Relaxed structures from a DFT study of these cases:
- bis(ethylcyclopentadienyl)ruthenium adsorbed on a full inhibitor layer of hexafluoroacetylacetone (enol) (bound by Hhfac → C5HO2F6* + ½ H2; 2.8 per nm²) on bare TiN(100)
- the reaction Ru(EtCp)2 → C14H17Ru* + H* (by C-H scission, on the surface's metal atoms; Ru(EtCp)2 = bis(ethylcyclopentadienyl)ruthenium) at a full inhibitor layer of hexafluoroacetylacetone (enol) (bound by Hhfac → C5HO2F6* + ½ H2; 2.8 per nm²) on bare TiN(100)
- the reaction [C5HF6O2]* + Ru(EtCp)2 → EtCp* + [C5HF6O2]Ru(EtCp)* (Ru(EtCp)2 = bis(ethylcyclopentadienyl)ruthenium) at a full inhibitor layer of hexafluoroacetylacetone (enol) (bound by Hhfac → C5HO2F6* + ½ H2; 2.8 per nm²) on bare TiN(100)
- bis(ethylcyclopentadienyl)ruthenium adsorbed on a full inhibitor layer of hexafluoroacetylacetone (enol) (bound by Hhfac → C5HO2F6* + ½ H2; 2.8 per nm²), less one molecule per cell, on bare TiN(100)

They can include metastable forms and reference structures, such as a clean host or a free molecule. Learned potentials proposed many of the starting structures, and made any amorphous part.

A slab (C39F30H23N80O10RuTi80, net moment 0.2 μB), relaxed in r2SCAN+rVV10 with the first 80 atoms held:
263
Lattice="13.3585 0 0 0 13.3585 0 0 0 30" pbc="T T F"
N 0 0 6
N 6.679 0 6
Ti 4.676 0.668 6
Ti 11.355 0.668 6
N 2.672 1.336 6
N 9.351 1.336 6
Ti 0.668 2.004 6
Ti 7.347 2.004 6
N 5.343 2.672 6
N 12.023 2.672 6
Ti 3.34 3.34 6
Ti 10.019 3.34 6
N 1.336 4.008 6
N 8.015 4.008 6
Ti 6.011 4.676 6
Ti 12.691 4.676 6
N 4.008 5.343 6
N 10.687 5.343 6
Ti 2.004 6.011 6
Ti 8.683 6.011 6
N 0 6.679 6
N 6.679 6.679 6
Ti 4.676 7.347 6
Ti 11.355 7.347 6
N 2.672 8.015 6
N 9.351 8.015 6
Ti 0.668 8.683 6
Ti 7.347 8.683 6
N 5.343 9.351 6
N 12.023 9.351 6
Ti 3.34 10.019 6
Ti 10.019 10.019 6
N 1.336 10.687 6
N 8.015 10.687 6
Ti 6.011 11.355 6
Ti 12.691 11.355 6
N 4.008 12.023 6
N 10.687 12.023 6
Ti 2.004 12.691 6
Ti 8.683 12.691 6
Ti 0 0 8.112
Ti 6.679 0 8.112
N 4.676 0.668 8.112
N 11.355 0.668 8.112
Ti 2.672 1.336 8.112
Ti 9.351 1.336 8.112
N 0.668 2.004 8.112
N 7.347 2.004 8.112
Ti 5.343 2.672 8.112
Ti 12.023 2.672 8.112
N 3.34 3.34 8.112
N 10.019 3.34 8.112
Ti 1.336 4.008 8.112
Ti 8.015 4.008 8.112
N 6.011 4.676 8.112
N 12.691 4.676 8.112
Ti 4.008 5.343 8.112
Ti 10.687 5.343 8.112
N 2.004 6.011 8.112
N 8.683 6.011 8.112
Ti 0 6.679 8.112
Ti 6.679 6.679 8.112
N 4.676 7.347 8.112
N 11.355 7.347 8.112
Ti 2.672 8.015 8.112
Ti 9.351 8.015 8.112
N 0.668 8.683 8.112
N 7.347 8.683 8.112
Ti 5.343 9.351 8.112
Ti 12.023 9.351 8.112
N 3.34 10.019 8.112
N 10.019 10.019 8.112
Ti 1.336 10.687 8.112
Ti 8.015 10.687 8.112
N 6.011 11.355 8.112
N 12.691 11.355 8.112
Ti 4.008 12.023 8.112
Ti 10.687 12.023 8.112
N 2.004 12.691 8.112
N 8.683 12.691 8.112
Ti 11.331 0.68 10.199
N 9.339 1.328 10.24
Ti 0.696 1.991 10.211
Ti 7.348 2.03 10.219
N 12.017 2.672 10.233
Ti 3.349 3.314 10.231
Ti 9.975 3.334 10.206
N 1.341 4.008 10.24
Ti 6.033 4.637 10.241
Ti 12.688 4.671 10.226
N 4.02 5.339 10.25
N 10.689 5.344 10.235
Ti 2.012 6.019 10.215
Ti 8.685 6.005 10.226
N 0 6.686 10.239
Ti 4.664 7.377 10.215
Ti 11.343 7.374 10.213
Ti 0.7 8.696 10.224
Ti 7.366 8.701 10.216
N 12.028 9.356 10.248
Ti 3.329 10.035 10.237
Ti 9.996 10.009 10.223
Ti 5.987 11.331 10.226
Ti 12.709 11.342 10.231
N 10.688 12.016 10.243
Ti 2.034 12.685 10.246
Ti 8.67 12.672 10.214
N 0.002 13.355 10.247
N 6.666 -0.001 10.255
Ti 4.653 0.676 10.252
N 2.672 1.331 10.275
N 5.344 2.666 10.269
N 8.014 4.013 10.284
N 6.675 6.675 10.252
N 2.675 8.018 10.259
N 9.35 8.011 10.261
N 5.34 9.348 10.254
N 1.339 10.697 10.274
N 8.007 10.689 10.265
N 4.008 12.027 10.285
Ti 13.348 0.006 12.239
Ti 12.016 2.676 12.219
Ti 1.304 4.008 12.235
Ti 3.998 5.344 12.234
Ti 10.71 5.355 12.221
Ti 0.012 6.661 12.226
Ti 6.682 6.66 12.239
Ti 10.681 12.034 12.231
Ti 6.676 13.345 12.236
N 4.665 0.659 12.342
N 11.352 0.664 12.273
N 0.632 2.011 12.296
N 7.347 1.996 12.304
N 10.046 3.339 12.286
N 3.338 3.369 12.313
N 2.003 5.993 12.333
N 8.694 6.016 12.329
N 4.687 7.308 12.295
N 11.37 7.341 12.302
N 0.656 8.674 12.293
N 7.352 8.657 12.28
Ti 12.039 9.35 12.272
N 3.339 10.027 12.274
N 10.036 10.039 12.3
N 6.012 11.361 12.301
N 12.67 11.372 12.349
N 1.981 12.715 12.348
N 8.673 12.683 12.298
Ti 9.311 1.31 12.364
Ti 2.666 1.359 12.44
Ti 5.36 2.67 12.429
N 6.022 4.694 12.373
N 12.685 4.677 12.38
Ti 2.674 8.014 12.424
Ti 9.343 8.008 12.433
Ti 5.335 9.342 12.398
Ti 8.068 4.008 12.548
Ti 1.346 10.7 12.469
Ti 7.998 10.672 12.468
Ti 4.013 12.027 12.55
O 9.341 1.308 14.267
O 2.578 8.093 14.31
O 9.421 8.242 14.324
O 5.315 9.274 14.275
O 2.511 1.743 14.379
O 5.402 2.614 14.395
O 1.359 10.648 14.379
O 8.017 10.701 14.369
O 8.487 4.053 14.452
O 4.127 11.917 14.476
F 12.261 9.118 14.592
F 12.418 0.999 14.779
F 10.943 12.789 15.017
F 0.394 3.368 15.063
F 11.669 7.092 15.132
C 10.183 1.678 15.163
C 10.038 8.824 15.292
C 2.572 2.527 15.379
C 9.311 3.97 15.439
F 5.894 7.065 15.432
C 11.27 0.668 15.459
F 1.055 6.079 15.548
C 2.196 8.096 15.53
C 11.442 8.349 15.494
C 5.195 9.316 15.536
C 8.6 10.79 15.514
C 5 2.9 15.557
C 1.317 10.377 15.625
F 7.52 12.878 15.637
C 4.291 11.604 15.713
C 10.196 2.924 15.753
F 3.207 5.969 15.779
F 0.611 12.606 15.872
C 1.237 2.88 16.025
C 3.694 3.032 16.003
F 8.634 6.166 16.041
C 9.62 9.966 15.968
C 2.132 6.705 16.11
C 1.664 9.169 16.222
C 5.756 8.107 16.272
C 4.723 10.4 16.255
F 7.163 2.453 16.389
F 6.451 4.518 16.393
C 8.125 11.942 16.38
F 2.968 0.045 16.529
F 5.111 0.312 16.479
C 9.291 5.092 16.474
C 0.636 11.425 16.488
F 0.647 1.827 16.587
H 10.888 3.097 16.568
C 6.091 3.229 16.566
F 11.59 0.583 16.743
F 11.951 8.55 16.693
F 12.701 11.095 16.737
C 4.13 12.763 16.687
F 10.551 5.474 16.792
F 6.972 8.372 16.784
H 10.155 10.261 16.861
H 3.555 3.502 16.964
F 1.337 3.821 16.968
F 9.137 12.529 17.04
F 4.974 7.72 17.293
H 1.459 9.046 17.277
H 4.745 10.325 17.332
F 7.241 11.539 17.321
F 1.98 6.663 17.431
F 8.737 4.693 17.635
F 1.226 11.564 17.685
F 5.688 3.095 17.834
F 4.211 12.386 17.97
H 9.228 1.785 18.079
H 11.267 12.211 18.643
H 13.231 0.264 18.768
H 7.047 0.368 18.778
C 8.826 1.696 19.076
H 12.212 1.606 19.289
C 7.671 0.944 19.445
H 9.084 10.817 19.407
C 13.039 0.958 19.587
C 10.886 12.133 19.65
H 0.575 1.571 19.71
C 9.731 11.394 20.052
C 9.345 2.31 20.256
H 10.208 2.956 20.312
Ru 9.411 0.145 20.49
C 11.449 12.764 20.807
C 12.704 0.217 20.874
C 7.48 1.095 20.852
H 0.178 12.908 21.131
H 6.689 0.642 21.429
C 8.517 1.939 21.366
C 9.572 11.56 21.462
H 12.616 0.925 21.703
C 10.629 12.402 21.924
H 8.792 11.124 22.068
C 8.674 2.425 22.772
H 8.164 3.392 22.867
H 10.797 12.713 22.945
H 9.734 2.622 22.956
H 8.605 0.488 23.731
H 7.055 1.328 23.719
C 8.132 1.467 23.825
H 8.317 1.847 24.83

A slab (C39F30H23N80O10RuTi80, net moment 0.3 μB), relaxed in r2SCAN+rVV10 with the first 80 atoms held:
263
Lattice="13.3585 0 0 0 13.3585 0 0 0 30" pbc="T T F"
N 0 0 6
N 6.679 0 6
Ti 4.676 0.668 6
Ti 11.355 0.668 6
N 2.672 1.336 6
N 9.351 1.336 6
Ti 0.668 2.004 6
Ti 7.347 2.004 6
N 5.343 2.672 6
N 12.023 2.672 6
Ti 3.34 3.34 6
Ti 10.019 3.34 6
N 1.336 4.008 6
N 8.015 4.008 6
Ti 6.011 4.676 6
Ti 12.691 4.676 6
N 4.008 5.343 6
N 10.687 5.343 6
Ti 2.004 6.011 6
Ti 8.683 6.011 6
N 0 6.679 6
N 6.679 6.679 6
Ti 4.676 7.347 6
Ti 11.355 7.347 6
N 2.672 8.015 6
N 9.351 8.015 6
Ti 0.668 8.683 6
Ti 7.347 8.683 6
N 5.343 9.351 6
N 12.023 9.351 6
Ti 3.34 10.019 6
Ti 10.019 10.019 6
N 1.336 10.687 6
N 8.015 10.687 6
Ti 6.011 11.355 6
Ti 12.691 11.355 6
N 4.008 12.023 6
N 10.687 12.023 6
Ti 2.004 12.691 6
Ti 8.683 12.691 6
Ti 0 0 8.112
Ti 6.679 0 8.112
N 4.676 0.668 8.112
N 11.355 0.668 8.112
Ti 2.672 1.336 8.112
Ti 9.351 1.336 8.112
N 0.668 2.004 8.112
N 7.347 2.004 8.112
Ti 5.343 2.672 8.112
Ti 12.023 2.672 8.112
N 3.34 3.34 8.112
N 10.019 3.34 8.112
Ti 1.336 4.008 8.112
Ti 8.015 4.008 8.112
N 6.011 4.676 8.112
N 12.691 4.676 8.112
Ti 4.008 5.343 8.112
Ti 10.687 5.343 8.112
N 2.004 6.011 8.112
N 8.683 6.011 8.112
Ti 0 6.679 8.112
Ti 6.679 6.679 8.112
N 4.676 7.347 8.112
N 11.355 7.347 8.112
Ti 2.672 8.015 8.112
Ti 9.351 8.015 8.112
N 0.668 8.683 8.112
N 7.347 8.683 8.112
Ti 5.343 9.351 8.112
Ti 12.023 9.351 8.112
N 3.34 10.019 8.112
N 10.019 10.019 8.112
Ti 1.336 10.687 8.112
Ti 8.015 10.687 8.112
N 6.011 11.355 8.112
N 12.691 11.355 8.112
Ti 4.008 12.023 8.112
Ti 10.687 12.023 8.112
N 2.004 12.691 8.112
N 8.683 12.691 8.112
Ti 11.332 0.68 10.201
N 9.338 1.328 10.238
Ti 0.696 1.99 10.21
Ti 7.344 2.027 10.225
N 12.019 2.67 10.231
Ti 3.35 3.313 10.23
Ti 9.98 3.333 10.211
N 1.341 4.008 10.24
Ti 6.029 4.637 10.245
Ti 12.688 4.67 10.224
N 4.019 5.339 10.249
N 10.688 5.344 10.234
Ti 2.013 6.019 10.213
Ti 8.686 6.008 10.227
N 0 6.685 10.239
Ti 4.666 7.377 10.215
Ti 11.343 7.373 10.212
Ti 0.7 8.696 10.223
Ti 7.365 8.703 10.216
N 12.028 9.356 10.249
Ti 3.33 10.034 10.236
Ti 9.995 10.009 10.223
Ti 5.988 11.332 10.228
Ti 12.709 11.341 10.23
N 10.688 12.015 10.243
Ti 2.034 12.684 10.245
Ti 8.669 12.671 10.216
N 0.002 13.354 10.246
Ti 4.652 0.676 10.251
N 2.672 1.331 10.275
N 5.344 2.666 10.271
N 8.015 4.014 10.28
N 6.676 6.675 10.253
N 2.676 8.018 10.258
N 9.349 8.013 10.259
N 5.341 9.349 10.254
N 1.339 10.696 10.273
N 8.006 10.689 10.266
N 4.009 12.027 10.286
N 6.666 13.357 10.254
Ti 13.348 0.004 12.236
Ti 12.015 2.676 12.217
Ti 1.305 4.007 12.234
Ti 4.002 5.342 12.234
Ti 10.707 5.354 12.22
Ti 0.012 6.661 12.225
Ti 6.683 6.66 12.241
Ti 10.68 12.034 12.231
Ti 6.678 13.35 12.237
N 4.664 0.659 12.343
N 11.352 0.663 12.282
Ti 9.317 1.313 12.34
N 0.631 2.011 12.296
N 7.346 1.995 12.309
N 10.048 3.337 12.293
N 3.337 3.368 12.313
N 2.002 5.992 12.331
N 8.694 6.017 12.33
N 4.687 7.308 12.294
N 11.37 7.34 12.299
N 0.657 8.672 12.291
N 7.352 8.66 12.281
Ti 12.039 9.348 12.27
N 3.34 10.026 12.273
N 10.036 10.039 12.302
N 6.013 11.361 12.303
N 12.67 11.37 12.348
N 1.981 12.714 12.346
N 8.675 12.684 12.302
Ti 2.665 1.358 12.442
Ti 5.359 2.669 12.439
N 6.019 4.695 12.376
N 12.686 4.677 12.378
Ti 2.674 8.012 12.424
Ti 9.34 8.005 12.428
Ti 5.337 9.342 12.399
Ti 8.062 4.005 12.465
Ti 1.346 10.697 12.467
Ti 8.001 10.676 12.48
Ti 4.012 12.027 12.553
O 9.325 1.313 14.281
O 2.583 8.086 14.308
O 9.416 8.235 14.321
O 5.314 9.277 14.275
O 2.499 1.74 14.379
O 5.392 2.621 14.402
O 1.359 10.637 14.373
O 8.027 10.717 14.386
O 8.488 4.077 14.466
O 4.118 11.914 14.477
F 12.27 9.07 14.595
F 12.373 1.012 14.813
F 0.377 3.36 15.069
F 11.645 7.052 15.131
F 10.91 12.789 15.051
C 10.146 1.683 15.173
C 10.04 8.809 15.29
C 2.556 2.518 15.384
C 9.276 3.97 15.449
F 5.901 7.07 15.423
C 11.237 0.666 15.492
C 2.207 8.089 15.53
C 11.438 8.315 15.493
C 5.193 9.316 15.535
C 8.611 10.781 15.533
C 4.983 2.906 15.565
F 1.073 6.068 15.554
C 1.314 10.364 15.619
C 4.274 11.596 15.715
F 7.55 12.878 15.721
C 10.166 2.925 15.769
F 3.226 5.965 15.779
F 0.585 12.588 15.87
C 1.221 2.869 16.029
C 3.677 3.022 16.011
C 9.629 9.947 15.974
F 8.638 6.182 16.06
C 2.149 6.699 16.112
C 1.667 9.16 16.219
C 5.765 8.11 16.266
C 4.713 10.394 16.256
F 7.145 2.484 16.419
F 6.432 4.547 16.36
C 8.136 11.908 16.434
F 2.935 0.03 16.524
F 5.08 0.302 16.502
C 9.268 5.097 16.5
C 0.606 11.399 16.472
F 0.628 1.814 16.587
H 10.841 3.09 16.598
C 6.069 3.266 16.566
F 11.947 8.505 16.693
F 12.666 11.058 16.681
C 4.098 12.75 16.693
F 11.547 0.587 16.778
F 10.531 5.448 16.826
F 6.983 8.38 16.769
H 10.165 10.228 16.871
H 3.534 3.488 16.974
F 1.318 3.806 16.977
F 9.148 12.463 17.129
F 4.993 7.717 17.293
H 1.462 9.038 17.273
H 4.731 10.317 17.333
F 2.002 6.658 17.434
F 7.24 11.481 17.351
F 8.689 4.696 17.642
F 1.162 11.528 17.687
F 5.665 3.167 17.84
F 4.16 12.366 17.975
H 9.209 1.666 18.135
H 7.044 0.804 18.56
H 11.713 2.589 18.61
H 11.925 12.2 18.742
H 0.501 0.36 18.766
C 9.592 2.013 19.083
C 10.91 2.508 19.328
C 6.911 0.58 19.62
H 9.46 11.547 19.598
C 0.803 0.758 19.733
H 1.885 0.904 19.708
H 5.848 0.397 19.783
C 11.565 12.295 19.754
H 7.46 13.021 19.838
H 0.323 1.73 19.856
C 10.256 11.946 20.207
C 8.854 2.059 20.308
H 6.817 2.623 20.286
Ru 10.584 0.722 20.527
C 7.408 1.723 20.496
C 10.998 2.858 20.709
H 1.009 12.264 20.808
C 12.319 12.785 20.869
C 0.405 13.178 20.868
H 11.864 3.267 21.208
C 9.734 2.577 21.31
H 7.24 1.486 21.551
C 10.187 12.222 21.605
H 0.643 0.28 21.831
C 11.456 12.737 22.011
H 9.33 12.063 22.242
H 9.474 2.737 22.346
H 11.73 13.036 23.011

A slab (C25F30H5N80O10Ti80, net moment 0.3 μB), relaxed in r2SCAN+rVV10 with the first 80 atoms held:
230
Lattice="13.3585 0 0 0 13.3585 0 0 0 25" pbc="T T F"
N 0 0 6
N 6.679 0 6
Ti 4.676 0.668 6
Ti 11.355 0.668 6
N 2.672 1.336 6
N 9.351 1.336 6
Ti 0.668 2.004 6
Ti 7.347 2.004 6
N 5.343 2.672 6
N 12.023 2.672 6
Ti 3.34 3.34 6
Ti 10.019 3.34 6
N 1.336 4.008 6
N 8.015 4.008 6
Ti 6.011 4.676 6
Ti 12.691 4.676 6
N 4.008 5.343 6
N 10.687 5.343 6
Ti 2.004 6.011 6
Ti 8.683 6.011 6
N 0 6.679 6
N 6.679 6.679 6
Ti 4.676 7.347 6
Ti 11.355 7.347 6
N 2.672 8.015 6
N 9.351 8.015 6
Ti 0.668 8.683 6
Ti 7.347 8.683 6
N 5.343 9.351 6
N 12.023 9.351 6
Ti 3.34 10.019 6
Ti 10.019 10.019 6
N 1.336 10.687 6
N 8.015 10.687 6
Ti 6.011 11.355 6
Ti 12.691 11.355 6
N 4.008 12.023 6
N 10.687 12.023 6
Ti 2.004 12.691 6
Ti 8.683 12.691 6
Ti 0 0 8.112
Ti 6.679 0 8.112
N 4.676 0.668 8.112
N 11.355 0.668 8.112
Ti 2.672 1.336 8.112
Ti 9.351 1.336 8.112
N 0.668 2.004 8.112
N 7.347 2.004 8.112
Ti 5.343 2.672 8.112
Ti 12.023 2.672 8.112
N 3.34 3.34 8.112
N 10.019 3.34 8.112
Ti 1.336 4.008 8.112
Ti 8.015 4.008 8.112
N 6.011 4.676 8.112
N 12.691 4.676 8.112
Ti 4.008 5.343 8.112
Ti 10.687 5.343 8.112
N 2.004 6.011 8.112
N 8.683 6.011 8.112
Ti 0 6.679 8.112
Ti 6.679 6.679 8.112
N 4.676 7.347 8.112
N 11.355 7.347 8.112
Ti 2.672 8.015 8.112
Ti 9.351 8.015 8.112
N 0.668 8.683 8.112
N 7.347 8.683 8.112
Ti 5.343 9.351 8.112
Ti 12.023 9.351 8.112
N 3.34 10.019 8.112
N 10.019 10.019 8.112
Ti 1.336 10.687 8.112
Ti 8.015 10.687 8.112
N 6.011 11.355 8.112
N 12.691 11.355 8.112
Ti 4.008 12.023 8.112
Ti 10.687 12.023 8.112
N 2.004 12.691 8.112
N 8.683 12.691 8.112
Ti 11.331 0.68 10.201
N 9.339 1.329 10.239
Ti 0.695 1.991 10.209
Ti 7.346 2.027 10.226
N 12.018 2.671 10.231
Ti 3.349 3.314 10.23
Ti 9.979 3.332 10.213
N 1.341 4.008 10.24
Ti 6.029 4.637 10.245
Ti 12.688 4.67 10.224
N 4.019 5.339 10.249
N 10.688 5.344 10.235
Ti 2.012 6.019 10.214
Ti 8.686 6.008 10.227
N 0 6.685 10.239
Ti 4.665 7.377 10.215
Ti 11.343 7.373 10.211
Ti 0.7 8.695 10.223
Ti 7.364 8.703 10.217
N 12.027 9.356 10.248
Ti 3.33 10.033 10.236
Ti 9.994 10.009 10.223
Ti 5.989 11.332 10.229
Ti 12.709 11.34 10.229
N 10.687 12.016 10.243
Ti 2.035 12.684 10.244
Ti 8.67 12.673 10.218
N 0.002 13.354 10.245
Ti 4.654 0.677 10.251
N 2.673 1.331 10.274
N 5.345 2.666 10.271
N 8.015 4.013 10.28
N 6.675 6.675 10.253
N 2.675 8.018 10.259
N 9.349 8.013 10.259
N 5.341 9.349 10.255
N 1.339 10.696 10.272
N 8.007 10.69 10.268
N 4.009 12.026 10.285
N 6.667 13.357 10.255
Ti 13.348 0.004 12.234
Ti 12.016 2.674 12.217
Ti 1.305 4.007 12.233
Ti 4.001 5.343 12.235
Ti 10.707 5.353 12.221
Ti 0.011 6.661 12.226
Ti 6.682 6.66 12.241
Ti 10.68 12.033 12.23
Ti 6.679 13.351 12.239
N 4.665 0.66 12.342
N 11.355 0.662 12.285
Ti 9.321 1.315 12.346
N 0.631 2.01 12.294
N 7.346 1.996 12.308
N 10.049 3.339 12.296
N 3.337 3.368 12.312
N 2.002 5.992 12.332
N 8.694 6.016 12.331
N 4.686 7.308 12.295
N 11.371 7.341 12.298
N 0.656 8.673 12.291
N 7.352 8.66 12.283
Ti 12.039 9.349 12.271
N 3.34 10.025 12.273
N 10.035 10.039 12.302
N 6.015 11.361 12.303
N 12.67 11.371 12.346
N 1.981 12.714 12.343
N 8.676 12.684 12.305
Ti 2.665 1.357 12.438
Ti 5.359 2.671 12.438
N 6.018 4.695 12.376
N 12.686 4.677 12.378
Ti 2.673 8.014 12.425
Ti 9.341 8.005 12.427
Ti 5.337 9.342 12.401
Ti 8.061 4.007 12.467
Ti 1.346 10.699 12.463
Ti 8.001 10.676 12.485
Ti 4.012 12.027 12.543
O 9.33 1.339 14.28
O 2.57 8.095 14.312
O 9.42 8.227 14.32
O 5.311 9.27 14.279
O 2.494 1.74 14.372
O 5.392 2.619 14.405
O 1.356 10.649 14.372
O 8.022 10.713 14.393
O 8.465 4.07 14.47
O 4.117 11.908 14.464
F 12.261 9.109 14.587
F 12.308 1.037 14.853
F 0.362 3.347 15.051
F 11.679 7.078 15.112
F 10.869 12.798 15.115
C 10.091 1.685 15.23
C 10.04 8.803 15.29
C 2.547 2.526 15.37
F 5.839 7.05 15.444
C 9.214 3.966 15.483
F 1.029 6.082 15.523
C 2.173 8.098 15.528
C 11.447 8.332 15.483
C 5.16 9.307 15.537
C 8.602 10.77 15.542
C 11.188 0.678 15.551
C 4.974 2.9 15.564
C 1.3 10.381 15.617
C 4.263 11.595 15.703
F 7.624 12.905 15.718
F 3.175 5.968 15.79
F 0.563 12.604 15.834
C 10.068 2.912 15.858
C 1.21 2.871 16.015
C 3.665 3.033 15.998
C 9.62 9.934 15.98
F 8.538 6.178 16.053
C 2.097 6.706 16.104
C 1.638 9.172 16.217
C 5.708 8.097 16.279
C 4.675 10.387 16.25
F 7.123 2.444 16.435
F 6.423 4.512 16.421
C 8.128 11.897 16.444
F 2.949 0.049 16.501
F 5.097 0.298 16.451
C 9.213 5.125 16.495
C 0.609 11.433 16.47
F 0.631 1.816 16.583
C 6.05 3.226 16.589
H 10.703 3.065 16.721
F 11.958 8.525 16.683
F 12.682 11.086 16.731
C 4.107 12.76 16.669
F 11.514 0.607 16.831
F 10.481 5.519 16.753
F 6.926 8.355 16.791
H 10.156 10.216 16.876
H 3.519 3.502 16.959
F 1.303 3.82 16.951
F 9.122 12.393 17.204
F 4.923 7.722 17.302
H 1.424 9.049 17.269
H 4.678 10.311 17.327
F 7.164 11.494 17.298
F 1.923 6.663 17.422
F 8.7 4.744 17.678
F 1.204 11.6 17.66
F 5.628 3.097 17.852
F 4.181 12.393 17.953
